Relaxed crystal structures

La2SnBr2 (R-3m), relaxed in rev-vdW-DF2:
{"group": "R-3m", "cell": {"a": 4.53, "c": 29.848}, "sites": [["La", "6c", 0, 0, 0.3949], ["Sn", "3a", 0, 0, 0], ["Br", "6c", 0, 0, 0.2158]]}

Y2CBr2 (R-3m), relaxed in rev-vdW-DF2:
{"group": "R-3m", "cell": {"a": 3.742, "c": 29.219}, "sites": [["Y", "6c", 0, 0, 0.3788], ["C", "3a", 0, 0, 0], ["Br", "6c", 0, 0, 0.2219]]}

La2CBr2 (R-3m), relaxed in rev-vdW-DF2:
{"group": "R-3m", "cell": {"a": 4.019, "c": 30.008}, "sites": [["La", "6c", 0, 0, 0.3819], ["C", "3a", 0, 0, 0], ["Br", "6c", 0, 0, 0.2184]]}

Sr2PtBr2 (R-3m), relaxed in rev-vdW-DF2:
{"group": "R-3m", "cell": {"a": 4.395, "c": 29.664}, "sites": [["Sr", "6c", 0, 0, 0.3931], ["Pt", "3a", 0, 0, 0], ["Br", "6c", 0, 0, 0.218]]}

Y2OsBr2 (R-3m), relaxed in rev-vdW-DF2:
{"group": "R-3m", "cell": {"a": 3.973, "c": 29.863}, "sites": [["Y", "6c", 0, 0, 0.3867], ["Os", "3a", 0, 0, 0], ["Br", "6c", 0, 0, 0.2181]]}

Y2OsBr2 (R3m), no spin, relaxed in rev-vdW-DF2:
{"group": "R3m", "cell": {"a": 3.901, "c": 30.859}, "sites": [["Os", "3a", 0, 0, 0], ["Y", "3a", 0, 0, 0.3881], ["Y", "3a", 0, 0, 0.2785], ["Br", "3a", 0, 0, 0.7823], ["Br", "3a", 0, 0, 0.551]]}

SnSb2Br2 (R-3m), relaxed in rev-vdW-DF2:
{"group": "R-3m", "cell": {"a": 4.226, "c": 33.39}, "sites": [["Sb", "6c", 0, 0, 0.1905], ["Sn", "3a", 0, 0, 0], ["Br", "6c", 0, 0, 0.3857]]}

CdSb2Br2 (R-3m), relaxed in rev-vdW-DF2:
{"group": "R-3m", "cell": {"a": 4.085, "c": 33.345}, "sites": [["Sb", "6c", 0, 0, 0.1913], ["Cd", "3a", 0, 0, 0], ["Br", "6c", 0, 0, 0.3797]]}

CdSb2Br2 (R-3m), no spin, relaxed in rev-vdW-DF2:
{"group": "R-3m", "cell": {"a": 4.081, "c": 33.742}, "sites": [["Sb", "6c", 0, 0, 0.1424], ["Cd", "3a", 0, 0, 0], ["Br", "6c", 0, 0, 0.3791]]}

ZnSb2Br2 (R-3m), relaxed in rev-vdW-DF2:
{"group": "R-3m", "cell": {"a": 3.947, "c": 33.661}, "sites": [["Sb", "6c", 0, 0, 0.1918], ["Zn", "3a", 0, 0, 0], ["Br", "6c", 0, 0, 0.3757]]}

CaSb2Br2 (R-3m), relaxed in rev-vdW-DF2:
{"group": "R-3m", "cell": {"a": 4.166, "c": 34.193}, "sites": [["Sb", "6c", 0, 0, 0.1903], ["Ca", "3a", 0, 0, 0], ["Br", "6c", 0, 0, 0.38]]}

CdSb2Br2 (P-3m1), no spin, relaxed in rev-vdW-DF2:
{"group": "P-3m1", "cell": {"a": 4.069, "c": 11.243}, "sites": [["Cd", "1a", 0, 0, 0], ["Br", "2d", "1/3", "2/3", 0.138], ["Sb", "2d", "1/3", "2/3", 0.5734]]}

CdSb2Br2 (P-3m1), relaxed in rev-vdW-DF2:
{"group": "P-3m1", "cell": {"a": 4.069, "c": 11.243}, "sites": [["Cd", "1a", 0, 0, 0], ["Br", "2d", "1/3", "2/3", 0.138], ["Sb", "2d", "1/3", "2/3", 0.5734]]}

CdSb2Br2 (R-3m), relaxed in r2SCAN+rVV10:
{"group": "R-3m", "cell": {"a": 4.052, "c": 34.054}, "sites": [["Sb", "6c", 0, 0, 0.1906], ["Cd", "3a", 0, 0, 0], ["Br", "6c", 0, 0, 0.3785]]}
